Relaxed structures: Sr2PtI

In Sr2PtI, every Pt atom was replaced by Ni or Pd. Each began in the structure of Sr2PtI, and the atoms and the lattice relaxed within its symmetry.

Sr2NiI (P21/m), held on the lattice of Sr2PtI, relaxed in PBEsol (VASP):
{"group": "P2_1/m", "cell": {"a": 6.254, "b": 4.473, "c": 9.185, "beta": 100.36}, "sites": [["I", "2e", 0.234, 0.25, 0.4326], ["Ni", "2e", 0.4079, 0.25, 0.9746], ["Sr", "2e", 0.1833, 0.75, 0.1379], ["Sr", "2e", 0.3067, 0.75, 0.7329]]}
